Relaxed structures from a DFT study of Zn on Hf's site near the interface of amorphous HfO2 on amorphous InGaZn4O7

They can include metastable forms and reference structures, such as a clean host or a free molecule. Learned potentials proposed many of the starting structures, and made any amorphous part.

A periodic cell (Ga22Hf79In22O314Zn89, charge -2), relaxed in HSE06:
526
Lattice="11 11 0 -11 11 0 0 0 26.5684" pbc="T T T"
O 4.387 8.625 0.084
O -6.624 8.611 0.155
O -0.066 18.128 0.535
O -0.071 7.138 0.596
O 2.92 17.497 0.65
O 2.928 6.515 0.655
In 1.529 2.527 0.801
In 1.45 13.51 0.85
O -1.278 20.52 0.848
O -4.24 8.972 0.925
O 6.782 8.98 0.869
O -1.307 9.516 0.914
Zn 0.198 21.789 1.013
Zn -3.675 7.101 1.122
Zn 0.147 10.793 1.057
Zn -3.669 18.108 1.076
O -4.854 5.543 1.324
O -4.841 16.555 1.323
O 1.336 4.48 1.436
Zn -8.163 8.384 1.44
Zn 2.84 8.401 1.361
Zn -5.107 12.8 1.42
Zn 5.896 12.786 1.375
O 1.842 9.979 1.539
In 7.989 10.524 1.522
O -5.838 10.98 1.549
O 5.138 10.979 1.486
O 1.275 15.474 1.468
O -9.173 9.955 1.642
In -3.038 10.522 1.58
Zn 4.401 6.046 1.93
O -0.098 1.61 1.974
O -0.141 12.586 2.036
Zn 4.399 17.049 1.956
Zn -0.844 7.945 2.212
Zn -7.68 11.067 2.187
Zn 3.315 11.078 2.169
Zn -0.833 18.942 2.16
O -3.193 12.434 2.324
O 7.844 12.437 2.253
Zn 5.548 9.186 2.438
O -8.352 12.889 2.447
Zn -5.468 9.149 2.515
O 2.617 12.88 2.477
O -5.581 14.23 2.616
O 5.425 14.185 2.606
Ga -1.672 2.366 2.72
O -2.103 4.124 2.682
Zn -4.086 4.358 2.697
O -2.1 15.118 2.692
Zn -4.078 15.386 2.7
O -2.579 7.238 2.802
O 4.252 7.848 2.819
Ga -1.701 13.356 2.782
O -2.568 18.239 2.762
O -6.773 7.814 2.884
Zn 1.486 5.178 3.191
Zn 1.478 16.17 3.21
O 7.054 9.967 3.546
O 3.464 5.461 3.612
O -3.947 9.947 3.587
O 3.46 16.422 3.612
Zn 0.999 1.847 3.69
O 0.122 6.484 3.686
Zn 0.988 12.854 3.729
In -7.256 14.231 3.732
In 3.746 14.211 3.727
O 0.117 17.501 3.66
O -0.721 9.153 3.946
O -0.748 20.164 3.912
O -7.011 10.583 4.039
O 3.986 10.589 4.019
In -1.961 5.694 4.131
In -1.946 16.704 4.117
O 1.739 3.535 4.419
Zn 8.2 8.649 4.372
Zn -2.784 8.661 4.441
Zn -5.21 11.232 4.393
Zn 5.787 11.225 4.392
O 1.736 14.535 4.441
O -1.026 1.875 4.464
Ga 3.695 7.127 4.505
O -1.034 12.87 4.515
O -3.914 4.871 4.623
O 2.213 8.344 4.623
O -3.897 15.88 4.626
Ga 3.634 18.054 4.594
O 2.188 19.338 4.61
Zn -0.846 10.93 4.744
Zn 10.13 10.94 4.71
Ga 0.424 7.925 4.794
Ga 0.396 18.95 4.768
O -5.986 13.078 5.041
O -9.724 11.303 5.091
O 1.284 11.309 5.112
O 5.005 13.078 5.055
Ga -8.268 10.024 5.179
Ga 2.746 10.041 5.188
Zn -4.631 14.364 5.482
Zn 6.361 14.362 5.503
O -2.726 7.18 5.685
O -5.947 7.386 5.708
O 5.067 7.405 5.679
O -2.713 18.197 5.652
Zn 1.019 4.66 5.912
O -0.98 4.94 5.867
Zn 1.048 15.68 5.922
O -0.953 15.957 5.855
Zn -1.44 3.038 6.078
Zn -4.474 6.139 6.091
O -2.087 10.415 6.133
O 8.924 10.445 6.133
Zn -1.43 14.061 6.104
Zn -4.467 17.147 6.082
O 2.376 17.072 6.298
O 2.296 6.039 6.365
O -4.978 10.847 6.383
O 6.03 10.857 6.378
O 0.066 7.921 6.585
O 0.076 18.93 6.571
Ga 1.187 1.329 6.654
Ga 1.195 12.346 6.671
O -3.226 13.419 6.736
O 7.771 13.419 6.743
Zn -5.634 8.981 6.768
Zn 5.366 8.994 6.761
Zn -6.326 12.295 6.766
Zn 4.675 12.295 6.783
O 0.448 2.965 6.916
O -7.699 9.497 6.889
O 3.345 9.556 6.891
O 0.464 13.987 6.931
O -5.633 15.518 6.878
O 5.373 15.517 6.907
Ga -3.309 11.506 6.956
Ga 7.692 11.512 6.965
In -1.537 6.557 7.339
In -1.534 17.571 7.314
Zn -0.808 9.556 7.394
O -8.144 12.115 7.404
O 2.856 12.146 7.436
Zn -0.811 20.562 7.376
Zn 3.696 5.267 7.46
Zn 3.715 16.293 7.505
Zn 1.93 7.574 7.612
Zn 1.988 18.64 7.564
O 0.14 0.274 7.737
O 0.137 11.279 7.731
O -3.352 5.516 8.012
O -3.361 16.531 7.968
O -4.643 8.338 8.365
O 6.351 8.342 8.355
In -4.414 14.659 8.412
In 6.59 14.657 8.441
Ga -8.335 10.443 8.475
Ga 2.677 10.443 8.486
O -5.742 13.015 8.486
O 5.256 13.017 8.512
Zn 0.657 3.881 8.712
O -0.299 5.574 8.746
Zn 0.655 14.881 8.733
O -0.315 16.566 8.716
O -1.59 8.375 8.769
O 1.473 9.063 8.836
O -3.284 11.254 8.759
O 7.7 11.258 8.772
O -1.604 19.388 8.757
O 1.466 20.068 8.844
O 2.626 4.114 8.867
O 3.512 6.883 8.852
O 2.623 15.134 8.91
O 3.506 17.884 8.865
Zn -7.666 13.334 9.208
Zn 3.332 13.34 9.228
Ga 0.258 0.918 9.466
Zn -6.348 8.342 9.481
Zn 4.639 8.348 9.467
Ga 0.268 11.904 9.467
In -4.235 6.452 9.634
O -6.8 10.236 9.59
O 4.201 10.239 9.62
Zn -5.263 11.544 9.638
In -4.25 17.458 9.595
Zn 5.738 11.542 9.653
O -0.286 2.593 9.819
In -3.281 9.338 9.811
In 7.707 9.343 9.815
O -8.941 11.756 9.837
O -0.285 13.575 9.819
O 2.064 11.744 9.856
O -5.623 15.886 10.008
O 5.372 15.89 10.035
In -0.023 8.928 10.333
In -0.052 19.948 10.31
In 3.318 5.488 10.414
O -0.86 10.852 10.4
O 10.126 10.88 10.415
Zn -2.734 12.339 10.443
O -3.616 14.111 10.374
O 7.379 14.113 10.415
Ga -0.717 16.923 10.447
Ga -0.704 5.913 10.483
Zn 8.259 12.338 10.475
In 3.325 16.5 10.461
O 6.071 7.978 10.847
O -2.551 6.112 10.896
O -4.924 7.976 10.864
O -2.564 17.114 10.858
O -6.881 13.041 11.015
O 0.533 7.11 11.107
O -4.092 10.974 11.093
O 6.901 10.973 11.117
O 4.097 13.068 11.054
O 0.522 18.121 11.063
Zn -5.41 14.325 11.344
Zn 5.584 14.344 11.38
O -2.058 8.861 11.492
In -7.661 10.953 11.531
O -2.052 19.869 11.491
In 3.336 10.951 11.571
Zn -2.562 15.254 11.606
Zn -2.571 4.264 11.653
O -0.571 4.551 11.736
O -0.569 15.547 11.682
Zn -0.226 2.627 11.782
Zn -0.229 13.619 11.785
O -9.403 9.786 11.917
O 1.605 9.764 11.933
O 2.327 4.535 11.977
O 3.724 6.882 12.059
O 2.307 15.595 12.064
O 3.723 17.909 12.058
Zn 2.064 18.942 12.17
Zn 2.065 7.929 12.284
Zn -1.567 10.607 12.259
Zn 9.419 10.607 12.288
O -1.914 12.585 12.295
O 9.087 12.592 12.324
Zn -8.229 13.633 12.383
Zn 2.751 13.659 12.39
Zn -2.678 18.379 12.534
Zn -2.67 7.399 12.58
Ga -5.821 7.937 12.587
Ga 5.171 7.931 12.56
O -6.278 9.717 12.563
O 4.722 9.705 12.609
O 1.034 1.793 12.942
Zn -4.635 10.784 12.949
Zn 6.361 10.788 12.986
O 1.038 12.804 12.953
Zn 0.472 5.495 13.141
O -5.845 14.987 13.132
Zn 0.536 16.463 13.062
O 5.137 15.024 13.163
O -4.438 7.027 13.426
O 6.559 7.05 13.403
O -7.24 11.91 13.432
Zn 3.481 5.126 13.471
O 3.735 11.894 13.483
O -2.824 15.078 13.516
O -2.839 4.097 13.566
Zn 3.465 16.1 13.628
Zn -9.94 10.841 13.702
Zn 1.058 10.816 13.728
O -4.456 12.613 13.783
O 6.544 12.634 13.796
O -1.411 17.631 13.83
O 1.405 18.116 13.777
O -1.403 6.672 13.894
O 1.42 7.062 13.863
O -0.798 9.947 13.888
Ga -2.727 13.258 13.876
Ga 8.28 13.27 13.903
Zn -4.521 16.081 13.935
O -0.775 20.963 13.921
Zn -4.529 5.086 13.994
O -3.833 9.59 14.281
O 7.253 9.634 14.284
O 2.944 3.136 14.377
Zn -0.173 8.127 14.425
O 2.954 14.187 14.374
Zn -0.262 19.098 14.372
O -0.113 4.229 14.627
Zn -6.925 10.26 14.61
O -0.068 15.229 14.582
O -6.479 8.205 14.71
Zn 4.015 10.198 14.681
Hf -6.196 13.247 14.672
Hf 4.802 13.238 14.686
O 4.53 8.189 14.818
O 2.138 9.617 14.901
O -8.809 9.713 14.892
Hf 1.112 2.659 14.957
Hf 1.14 13.668 14.97
O -1.678 12.519 15.191
O 9.351 12.56 15.217
Hf -1.746 5.255 15.345
O 3.192 5.657 15.252
Hf -1.726 16.215 15.294
Hf -2.247 10.31 15.393
Hf 8.801 10.324 15.448
O 3.104 16.756 15.439
Hf 2.583 18.717 15.427
Hf -4.489 7.861 15.542
Hf 6.577 7.868 15.503
O -3.704 16.877 15.521
O -3.758 5.9 15.619
Hf 2.62 7.585 15.638
O -10.01 11.829 15.587
O 1.02 11.835 15.575
O -6.25 11.707 16.019
O 4.762 11.734 16.034
O -5.892 14.771 16.042
O 5.086 14.786 16.044
O -2.559 8.348 16.126
O -2.461 19.34 16.104
O -2.834 3.769 16.245
O -2.826 14.733 16.189
O 0.657 18.917 16.162
O 0.675 7.905 16.253
O -3.488 11.475 16.519
O -0.741 9.968 16.613
O 7.571 11.5 16.562
O -0.714 20.982 16.745
O 1.769 3.345 16.753
O 1.819 14.323 16.784
Hf -9.668 10.292 16.913
Hf 1.339 10.272 16.889
Hf 3.361 4.658 17.022
O -5.627 6.599 17.037
O 5.659 6.694 17.025
O -5.145 9.131 17.021
O 5.942 9.207 16.953
O -1.231 16.994 17.049
O -1.216 6.021 17.085
Hf 3.369 15.642 17.131
O -8.072 8.803 17.174
O 3.006 9.041 17.185
Hf -2.306 13.068 17.241
Hf 8.734 13.111 17.269
Hf -4.383 15.79 17.34
Hf -4.413 4.737 17.4
Hf -0.901 8.019 17.524
Hf -0.828 18.958 17.533
O 3.069 6.58 17.55
Hf -5.162 11.11 17.662
Hf 5.861 11.141 17.662
O -0.775 14.497 18.038
O -0.78 3.559 18.124
Hf 4.575 8.035 18.079
O 1.947 11.74 18.083
O -9.098 11.763 18.091
Hf -6.524 7.974 18.192
O -0.852 1.066 18.327
O -0.851 12.03 18.275
O 7.209 13.88 18.344
O -3.748 13.963 18.342
O 2.949 17.254 18.309
Hf 0.92 2.423 18.517
Hf 0.892 13.31 18.502
O 4.857 15.272 18.512
O -6.141 15.47 18.451
O 0.349 9.415 18.644
O -3.319 5.864 18.736
O 0.499 20.258 18.701
O -3.286 16.869 18.758
O -2.312 8.749 18.915
O -2.21 19.678 18.931
O -6.279 9.947 18.991
O 4.833 9.915 18.972
O 7.486 11.339 19.02
O -3.483 11.394 18.968
O 2.342 3.932 19.118
O 0.148 17.63 19.147
Hf -1.42 5.22 19.202
O 5.063 12.511 19.23
O -5.891 12.569 19.183
O 2.284 14.822 19.188
Hf -1.421 16.094 19.159
O -0.055 6.939 19.254
Hf -1.629 10.629 19.569
Hf 9.321 10.645 19.574
O 5.582 7.416 19.798
O -5.394 7.464 19.851
Hf -6.827 14.398 20.047
Hf 1.803 16.704 20.041
Hf 4.128 14.213 20.09
Hf -3.358 18.638 20.232
Hf -3.367 7.738 20.3
Hf 1.018 8.593 20.326
Hf -3.792 13.047 20.31
Hf 7.154 13.012 20.336
O -2.433 3.68 20.411
Zn 1.742 5.496 20.409
O -2.341 14.631 20.41
O 0.569 2.125 20.519
Hf -6.634 11.109 20.549
O 0.621 12.953 20.504
Hf 1.163 19.972 20.523
O 2.665 7.424 20.615
O 2.38 10.199 20.577
O -8.595 10.512 20.613
Hf 4.322 10.936 20.555
O 2.721 18.613 20.605
O -0.055 15.645 20.744
O -0.189 4.74 20.849
O -2.028 12.126 20.858
O 8.94 12.16 20.869
O -2.033 17.389 20.933
O -2.128 6.436 21.012
O -0.166 21.444 21.043
O -0.144 10.258 21.051
O -7.665 12.835 21.101
O 5.82 14.414 21.133
O -5.09 14.489 21.082
O 3.273 12.622 21.168
O 3.503 15.988 21.166
O 3.557 4.934 21.346
O -2.689 9.54 21.307
O 8.322 9.532 21.281
O 6.121 11.503 21.435
O -4.844 11.573 21.437
Hf -1.079 2.814 21.564
Hf 4.612 7.305 21.628
Hf -0.967 13.72 21.56
Hf -6.34 7.455 21.677
O 4.715 9.386 21.843
Hf 1.544 11.615 21.807
O -6.315 9.509 21.874
Hf -9.416 11.948 21.853
O -0.083 18.999 22.037
O -0.053 7.917 22.084
O 6.706 7.931 22.097
O -4.335 8.026 22.183
O 1.363 16.97 22.293
Hf -0.806 16.869 22.435
O 1.32 5.832 22.541
Hf -0.851 5.908 22.513
O -5.302 5.919 22.636
Hf 6.616 9.968 22.63
O 5.72 5.892 22.682
Hf -4.442 10.073 22.714
O -3.205 13.519 22.698
O 7.784 13.549 22.679
Hf 9.879 9.904 22.834
O 1.609 3.046 22.902
O -9.419 9.673 22.905
Hf -1.139 9.837 22.85
O -0.175 12.138 22.93
O -0.156 1.093 23.039
O 1.558 9.708 23.041
O 1.721 14.312 23
Hf -4.507 15.064 22.974
Hf 6.481 15.099 22.971
Hf 2.935 15.737 23.122
Hf 2.813 4.522 23.186
O -0.727 14.924 23.195
O -0.785 3.917 23.27
O 3.514 18.272 23.345
O 3.553 7.358 23.379
O -2.744 16.48 23.437
O -2.789 5.483 23.485
Hf 1.524 7.67 23.483
O 8.248 10.894 23.546
Hf 1.467 18.7 23.468
O -2.739 10.859 23.586
O -6.409 14.455 23.645
O 4.575 14.522 23.646
O -8.378 11.861 23.653
O -2.163 8.225 23.781
O 2.31 11.995 23.769
O -2.202 19.303 23.785
Hf -3.93 7.099 24.099
Hf -3.912 18.077 24.06
O -5.288 11.596 24.258
O 5.671 11.651 24.256
Hf 0.366 2.493 24.54
O -4.984 8.908 24.514
O 6.061 8.915 24.453
Hf 0.525 13.472 24.471
O -0.086 17.72 24.476
O -0.055 6.73 24.57
Hf -3.244 12.512 24.644
Hf 7.67 12.507 24.609
O -0.193 20.642 24.702
O -0.282 9.689 24.771
Hf 4.004 12.898 24.838
O 2.485 5.647 24.893
Hf -9.145 10.454 24.873
Hf -6.918 12.851 24.857
Zn -1.891 15.148 24.881
O 2.409 16.718 24.861
Zn -1.96 4.169 24.95
Hf 1.793 10.427 24.994
O -3.847 14.568 24.986
O 7.105 14.578 24.97
O -1.468 13.097 25.103
O -1.559 2.108 25.183
O 2.173 19.476 25.243
O -5.445 6.136 25.254
O 5.597 6.138 25.271
O 2.095 8.404 25.31
Hf 3.9 7.155 25.44
O 2.326 2.898 25.465
Hf -7.132 7.185 25.464
O 2.346 13.914 25.602
Hf -1.183 19.106 25.62
Hf -1.174 8.106 25.671
O 3.621 11.026 25.738
O -0.052 15.113 25.736
O -0.084 4.144 25.783
O -7.371 11.029 25.819
O -2.846 7.021 25.922
O -2.82 17.985 25.889
O 0.829 0.871 25.991
Hf 5.529 10.2 26.008
Hf -5.467 10.182 26.089
O 0.795 11.88 26.06
O -3.755 11.412 26.336
O 7.23 11.409 26.302
Zn -5.112 15.41 26.26
Zn 5.837 15.41 26.257
Hf 1.064 5.683 26.393
O -5.958 13.635 26.419
O 5.022 13.627 26.386
Hf 1.052 16.633 26.401
